Relaxed structures from a DFT study of interstitial H in amorphous In-Ga oxide (In:Ga = 1:2)

They can include metastable forms and reference structures, such as a clean host or a free molecule. Learned potentials proposed many of the starting structures, and made any amorphous part.

A periodic cell (Ga48HIn24O108, charge -1), relaxed in r2SCAN:
181
Lattice="13.0232 0 0 0 13.0232 0 0 0 13.0232" pbc="T T T"
Ga 9.337 8.159 0.039
In 10.199 5.197 0.052
O 0.688 7.252 0.212
O 2.924 1.234 0.516
O 8.549 6.515 0.537
Ga 11.373 10.584 0.486
Ga 2.749 12.4 0.597
O 0.482 2.253 0.663
O 9.298 3.374 0.673
In 2.408 8.777 0.651
O 9.727 9.746 0.807
Ga 7.448 3.491 0.956
O 11.905 4.359 0.976
O 9.134 12.401 1.01
O 6.798 1.78 1.229
In 3.572 4.907 1.25
In 5.151 10.663 1.347
O 11.1 1.259 1.385
O 0.96 12.658 1.434
H 11.484 7.696 1.467
O 6.905 9.513 1.579
Ga 8.174 10.891 1.641
In 5.987 7.609 1.666
O 6.621 12.181 1.892
Ga 1.721 1.649 2.026
O 5.296 5.675 2.01
O 4.179 8.753 1.951
Ga 11.899 2.847 2.101
O 3.47 11.607 2.109
Ga 0.611 7.15 2.168
O 11.966 8.093 2.219
O 11.6 11.103 2.204
O 2.249 6.19 2.354
O 2.795 3.339 2.521
O 1.505 9.025 2.483
O 7.682 4.139 2.677
In 10.186 12.839 2.757
Ga 6.861 0.756 2.868
In 0.545 10.992 2.909
O 0.346 2.5 3.203
O 9.947 5.752 3.321
O 2.768 0.902 3.388
O 12.954 5.832 3.422
O 7.048 6.971 3.383
O 8.981 11.023 3.399
Ga 6.277 5.075 3.473
In 10.596 9.32 3.542
O 10.776 3 3.584
O 8.512 0.896 3.676
Ga 3.988 2.26 3.678
Ga 9.264 4.048 3.688
Ga 8.878 7.344 3.654
In 1.592 4.637 3.785
Ga 3.35 8.882 3.79
O 5.372 0.989 3.892
O 5.099 3.706 3.944
Ga 3.381 12.192 3.893
O 4.3 10.461 4.234
O 11.473 0.022 4.382
Ga 11.435 6.145 4.362
O 1.699 11.638 4.434
O 12.385 10.187 4.535
O 4.413 7.694 4.84
In 12.257 1.982 4.98
O 11.505 7.834 5.033
O 1.933 8.62 5.028
O 8.653 3.693 5.347
O 2.93 5.07 5.359
O 6.285 5.282 5.418
In 8.176 11.112 5.442
O 8.597 6.986 5.502
In 6.427 7.429 5.492
Ga 0.145 8.623 5.513
O 3.613 2.426 5.624
O 0.489 3.832 5.631
Ga 11.334 11.588 5.566
O 6.381 12.172 5.628
In 8.975 1.498 5.661
Ga 4.571 4.296 5.679
O 10.075 10.058 5.671
O 6.743 9.528 5.812
Ga 5.106 10.833 5.843
O 3.759 12.449 5.891
O 11.087 5.322 6.046
In 5.348 0.973 6.133
O 0.889 1.301 6.07
In 2.876 7.073 6.214
In 1.661 12.458 6.339
Ga 1.924 2.765 6.37
O 0.736 6.721 6.356
O 9.581 12.513 6.381
O 7.162 1.966 6.521
O 10.81 2.107 6.507
Ga 7.205 3.868 6.606
Ga 12.825 5.165 6.734
Ga 9.467 6.016 6.779
O 12.716 11.727 6.757
Ga 10.7 8.943 7.042
O 5.37 3.697 7.269
O 12.53 8.888 7.29
O 4.154 6.106 7.596
O 6.636 7.534 7.623
O 4.881 10.079 7.597
O 7.687 11.098 7.75
O 8.444 4.822 7.808
Ga 6.705 9.43 7.811
O 9.94 7.46 7.914
O 2.347 8.363 7.947
O 2.155 3.305 8.068
O 5.325 0.468 8.231
Ga 10.983 1.841 8.286
O 10.328 10.305 8.294
Ga 9.422 11.994 8.331
O 12.99 5.374 8.532
In 0.518 7.471 8.484
Ga 12.624 12.124 8.521
O 1.313 12.839 8.531
Ga 6.64 12.29 8.698
O 11.058 0.046 8.751
In 3.881 4.333 8.752
Ga 5.463 6.718 8.75
Ga 3.609 9.34 8.772
O 8.181 0.291 8.963
O 12.333 2.816 9.081
O 9.714 2.611 9.457
Ga 0.913 3.884 9.468
O 7.39 9.201 9.524
Ga 8.641 4.477 9.687
O 4.71 8.13 9.71
O 12.661 10.747 9.739
In 8.99 7.92 9.767
Ga 4.951 1.15 9.886
O 2.317 5.053 10.011
O 5.333 5.412 10.049
Ga 1.826 0.586 10.106
O 7.277 3.302 10.086
Ga 10.922 10.266 10.065
O 2.986 10.426 10.121
O 5.914 11.374 10.119
Ga 8.127 1.636 10.227
O 4.435 2.864 10.243
O 8.006 6.169 10.309
O 9.488 11.336 10.431
O 3.578 0.125 10.546
O 1.563 2.325 10.62
Ga 11.325 3.391 10.552
O 0.546 7.733 10.574
O 10.816 8.557 10.684
O 6.397 1.047 11.014
O 10.057 4.669 10.999
Ga 4.317 11.344 11.123
Ga 5.79 3.965 11.181
O 12.844 4.48 11.16
Ga 7.022 10.061 11.153
In 1.108 10.613 11.179
Ga 4.764 8.034 11.533
O 0.964 12.694 11.458
In 1.704 6.207 11.564
O 8.105 8.464 11.764
O 8.841 0.967 11.89
O 11.476 2.109 11.892
Ga 12.301 7.981 11.928
In 3.039 2.687 12.026
O 5.274 9.744 12.004
Ga 7.407 6.326 12.065
Ga 9.335 12.145 12.091
O 3.176 7.53 12.232
O 7.604 11.351 12.373
O 11.227 12.042 12.386
O 7.104 4.483 12.468
O 12.674 9.71 12.534
O 5.843 7.052 12.625
O 4.605 3.815 12.711
Ga 0.225 3.84 12.814
O 2.462 10.669 12.774
O 4.662 12.158 12.806
In 6.554 0.157 12.883
In 12.689 0.479 12.871
O 1.97 4.495 12.875
O 10.949 7.178 12.915
Ga 10.018 1.863 12.989

A periodic cell (Ga48HIn24O108, charge -1), relaxed in HSE06:
181
Lattice="13.0232 0 0 0 13.0232 0 0 0 13.0232" pbc="T T T"
In 10.216 5.191 0.015
Ga 9.357 8.151 0.015
O 0.703 7.267 0.205
O 2.904 1.239 0.509
O 8.584 6.503 0.505
Ga 11.369 10.575 0.492
O 9.297 3.38 0.637
Ga 2.749 12.405 0.615
O 0.474 2.25 0.66
In 2.41 8.784 0.658
O 9.729 9.729 0.802
Ga 7.463 3.485 0.953
O 11.892 4.342 0.965
O 9.139 12.365 1.023
O 6.812 1.773 1.216
In 3.565 4.89 1.267
In 5.155 10.677 1.334
O 11.08 1.256 1.386
H 11.486 7.687 1.447
O 0.961 12.653 1.44
O 6.886 9.523 1.585
In 5.967 7.624 1.678
Ga 8.172 10.879 1.665
O 6.62 12.187 1.884
Ga 1.706 1.643 2.035
O 5.274 5.697 2.013
O 4.171 8.769 1.966
Ga 11.887 2.835 2.1
O 3.495 11.617 2.114
Ga 0.609 7.153 2.155
O 11.956 8.068 2.209
O 11.603 11.08 2.21
O 2.249 6.196 2.347
O 2.761 3.348 2.546
O 1.486 9.03 2.467
O 7.68 4.14 2.672
In 10.18 12.826 2.759
Ga 6.866 0.76 2.859
In 0.538 10.977 2.914
O 0.313 2.435 3.194
O 9.937 5.753 3.347
O 2.795 0.902 3.369
O 12.96 5.824 3.413
O 7.046 6.981 3.377
O 8.973 11.019 3.416
Ga 6.271 5.083 3.459
In 10.603 9.303 3.55
O 10.771 3.01 3.58
O 8.515 0.891 3.674
Ga 3.987 2.266 3.689
Ga 9.258 4.05 3.695
Ga 8.875 7.343 3.67
In 1.618 4.686 3.801
Ga 3.362 8.879 3.805
O 5.403 1.032 3.903
O 5.068 3.736 3.923
Ga 3.365 12.187 3.898
O 4.273 10.464 4.26
O 11.456 0.008 4.382
Ga 11.442 6.139 4.354
O 1.677 11.662 4.426
O 12.384 10.175 4.537
O 4.42 7.706 4.866
In 12.252 1.966 4.971
O 11.522 7.825 5.015
O 1.932 8.607 5.016
O 8.645 3.678 5.345
O 2.946 5.097 5.362
O 6.286 5.283 5.399
O 8.583 6.978 5.511
In 6.43 7.425 5.5
Ga 0.147 8.609 5.515
In 8.173 11.102 5.451
O 3.615 2.438 5.626
O 0.506 3.842 5.614
Ga 11.342 11.574 5.557
O 6.375 12.156 5.627
In 8.961 1.493 5.656
Ga 4.575 4.301 5.671
O 10.083 10.06 5.682
O 6.742 9.525 5.822
Ga 5.105 10.825 5.852
O 3.745 12.462 5.886
In 5.358 0.955 6.124
O 0.887 1.314 6.067
O 11.098 5.339 6.053
In 2.881 7.086 6.226
In 1.653 12.476 6.332
Ga 1.924 2.773 6.368
O 0.748 6.725 6.354
O 9.556 12.514 6.374
O 7.152 1.97 6.511
O 10.805 2.088 6.49
Ga 7.206 3.872 6.602
Ga 12.839 5.169 6.724
O 12.723 11.726 6.749
Ga 9.474 6.026 6.786
Ga 10.7 8.96 7.064
O 5.375 3.737 7.265
O 12.526 8.864 7.291
O 4.114 6.113 7.629
O 6.599 7.539 7.625
O 4.872 10.079 7.603
O 8.454 4.822 7.808
Ga 6.695 9.431 7.818
O 7.684 11.094 7.753
O 9.917 7.483 7.913
O 2.344 8.374 7.952
O 2.159 3.322 8.06
O 5.346 0.474 8.229
Ga 10.986 1.843 8.271
O 10.348 10.333 8.297
Ga 9.429 12.005 8.314
O 13.018 5.375 8.518
In 0.528 7.465 8.481
Ga 12.625 12.114 8.513
O 1.309 12.839 8.525
O 11.067 0.048 8.723
Ga 6.65 12.29 8.705
In 3.88 4.33 8.759
Ga 5.434 6.724 8.756
Ga 3.602 9.346 8.786
O 8.189 0.281 8.974
O 12.332 2.818 9.066
O 9.718 2.597 9.45
Ga 0.917 3.887 9.471
O 7.396 9.2 9.522
Ga 8.645 4.472 9.689
O 4.699 8.135 9.725
O 12.669 10.756 9.749
In 8.984 7.917 9.776
Ga 4.959 1.15 9.883
O 2.326 5.036 10.038
O 5.342 5.407 10.043
Ga 1.832 0.582 10.098
O 7.295 3.296 10.119
Ga 10.93 10.268 10.069
O 2.982 10.426 10.142
O 5.914 11.368 10.112
Ga 8.138 1.627 10.235
O 4.446 2.861 10.245
O 8.029 6.164 10.329
O 3.584 0.118 10.521
Ga 11.333 3.367 10.546
O 9.511 11.335 10.452
O 1.588 2.32 10.602
O 0.541 7.683 10.564
O 10.816 8.553 10.66
O 6.402 1.031 11.01
O 10.071 4.651 10.983
Ga 4.324 11.353 11.115
Ga 5.782 3.966 11.185
O 12.846 4.447 11.156
Ga 7.029 10.064 11.153
In 1.105 10.645 11.196
Ga 4.768 8.048 11.547
O 0.96 12.711 11.455
In 1.727 6.211 11.574
O 8.116 8.475 11.758
O 8.846 0.957 11.899
O 11.475 2.088 11.886
Ga 12.31 7.979 11.908
In 3.025 2.694 12.026
O 5.278 9.756 12.004
Ga 7.405 6.316 12.075
Ga 9.34 12.138 12.105
O 3.181 7.547 12.241
O 7.6 11.364 12.361
O 11.232 12.051 12.42
O 7.069 4.489 12.488
O 12.656 9.713 12.505
O 5.864 7.084 12.636
O 4.576 3.821 12.709
Ga 0.224 3.838 12.818
O 2.441 10.674 12.795
O 4.658 12.162 12.801
In 6.554 0.151 12.877
In 12.692 0.478 12.88
O 1.961 4.503 12.884
O 10.966 7.17 12.888
Ga 10.022 1.862 12.982

A periodic cell (Ga48In24O108), relaxed in r2SCAN:
180
Lattice="13.0232 0 0 0 13.0232 0 0 0 13.0232" pbc="T T T"
In 10.166 5.217 0.088
O 0.48 6.994 0.142
Ga 11.404 10.594 0.428
O 2.934 1.198 0.529
Ga 9.279 8.154 0.489
O 9.667 9.98 0.513
Ga 2.753 12.369 0.622
O 0.52 2.26 0.66
O 9.295 3.342 0.682
O 8.453 6.409 0.684
In 2.373 8.807 0.808
Ga 7.444 3.478 0.944
O 11.888 4.312 0.92
O 9.092 12.509 1.043
In 3.605 4.841 1.206
O 6.772 1.773 1.265
O 11.15 1.243 1.362
In 5.164 10.66 1.367
O 0.96 12.648 1.462
O 6.888 9.488 1.604
Ga 8.186 10.908 1.601
In 5.953 7.575 1.672
O 6.624 12.162 1.927
Ga 1.757 1.64 2.033
Ga 0.643 6.921 2.002
Ga 11.958 2.828 2.068
O 5.268 5.641 2.06
O 4.122 8.747 2.089
O 3.442 11.529 2.147
O 0.89 8.836 2.221
O 11.614 11.005 2.188
O 2.304 6.134 2.304
O 2.859 3.306 2.543
O 9.499 8.24 2.457
O 7.67 4.095 2.691
In 10.177 12.902 2.759
Ga 6.857 0.743 2.893
In 0.562 11.05 2.94
O 0.389 2.485 3.198
O 9.979 5.538 3.247
O 12.921 5.652 3.178
O 2.783 0.871 3.407
O 6.982 6.923 3.413
O 9.005 11.027 3.405
Ga 6.257 5.021 3.499
Ga 8.804 6.943 3.502
O 10.815 2.889 3.561
In 10.674 9.547 3.559
O 8.51 0.934 3.712
Ga 4.007 2.222 3.721
Ga 9.253 3.843 3.655
In 1.646 4.616 3.777
O 5.356 0.891 3.935
Ga 3.474 12.2 3.921
O 5.178 3.614 4.03
Ga 3.635 8.925 3.959
Ga 11.475 6.058 4.215
O 11.756 7.844 4.292
O 4.503 10.534 4.284
O 11.508 13.002 4.36
O 1.805 11.567 4.454
O 12.449 10.264 4.6
O 2.037 8.629 4.848
In 12.285 1.947 4.958
O 4.551 7.711 4.997
O 3.007 5.091 5.313
Ga 0.197 8.544 5.308
O 8.719 3.668 5.366
O 6.353 5.271 5.449
O 8.747 7.03 5.38
In 8.214 11.085 5.496
O 0.526 3.835 5.603
In 6.553 7.421 5.564
Ga 11.363 11.617 5.637
In 8.992 1.457 5.723
O 3.618 2.409 5.659
Ga 4.603 4.279 5.719
O 10.097 9.968 5.654
O 6.471 12.202 5.781
O 6.822 9.52 5.902
O 11.161 5.491 5.982
Ga 5.177 10.887 5.965
O 3.803 12.438 5.957
O 0.899 1.268 6.064
O 0.783 6.733 6.054
In 5.374 0.993 6.203
In 2.903 7.067 6.2
Ga 1.922 2.73 6.385
In 1.694 12.426 6.352
O 9.649 12.461 6.405
O 10.849 2.066 6.503
O 7.197 1.975 6.564
Ga 7.252 3.871 6.616
Ga 12.904 5.236 6.652
Ga 9.504 6.056 6.764
O 12.757 11.71 6.806
O 12.454 8.69 7.081
Ga 10.651 8.988 7.143
O 5.4 3.681 7.292
O 4.157 6.107 7.612
O 6.681 7.511 7.69
O 4.937 10.057 7.67
O 8.494 4.852 7.794
O 9.839 7.508 7.923
O 2.327 8.412 7.888
Ga 6.769 9.4 7.916
O 7.772 11.044 7.856
O 2.161 3.313 8.062
O 5.374 0.427 8.275
Ga 11.022 1.86 8.293
O 10.467 10.391 8.307
O 0.084 5.478 8.433
Ga 9.473 12.005 8.429
In 0.505 7.561 8.496
O 1.356 12.835 8.54
Ga 12.665 12.129 8.565
O 11.111 0.074 8.793
In 3.896 4.318 8.763
Ga 5.468 6.703 8.789
Ga 3.615 9.32 8.791
Ga 6.688 12.25 8.762
O 8.215 0.291 8.977
O 12.335 2.918 9.035
O 9.743 2.623 9.456
Ga 0.934 3.895 9.457
Ga 8.641 4.498 9.702
O 7.412 9.134 9.655
O 12.726 10.708 9.737
O 4.654 8.084 9.758
Ga 4.988 1.138 9.909
In 9.016 7.863 9.932
O 2.339 5.039 10.019
Ga 1.867 0.544 10.13
O 7.296 3.292 10.07
O 5.324 5.381 10.055
Ga 10.985 10.246 10.109
Ga 8.165 1.639 10.242
O 4.447 2.843 10.244
O 3.017 10.398 10.16
O 5.963 11.329 10.18
O 7.955 6.152 10.352
Ga 11.325 3.43 10.541
O 10.905 8.484 10.547
O 9.541 11.306 10.466
O 3.62 0.103 10.57
O 1.562 2.287 10.616
O 0.555 7.765 10.584
O 6.431 1.043 11.038
O 10.062 4.706 10.999
O 12.872 4.5 11.11
Ga 4.356 11.336 11.139
Ga 5.813 3.951 11.184
In 1.139 10.53 11.21
Ga 7.04 9.971 11.289
In 1.685 6.197 11.549
O 1.013 12.636 11.478
Ga 4.677 8.023 11.591
O 8.891 0.945 11.873
O 11.516 2.147 11.878
Ga 12.214 7.902 11.937
In 3.045 2.649 12.017
O 8.11 8.362 11.976
Ga 7.405 6.38 12.139
O 5.259 9.709 12.074
Ga 9.353 12.105 12.144
O 3.071 7.584 12.328
O 7.595 11.348 12.43
O 11.262 12.094 12.399
O 7.102 4.48 12.468
O 12.642 9.648 12.49
O 4.633 3.741 12.717
O 5.749 6.992 12.653
In 12.737 0.5 12.843
Ga 0.225 3.832 12.77
O 1.99 4.457 12.847
O 2.441 10.633 12.844
O 4.664 12.139 12.84
In 6.561 0.163 12.909
O 10.824 7.21 12.947
Ga 10.052 1.855 12.973
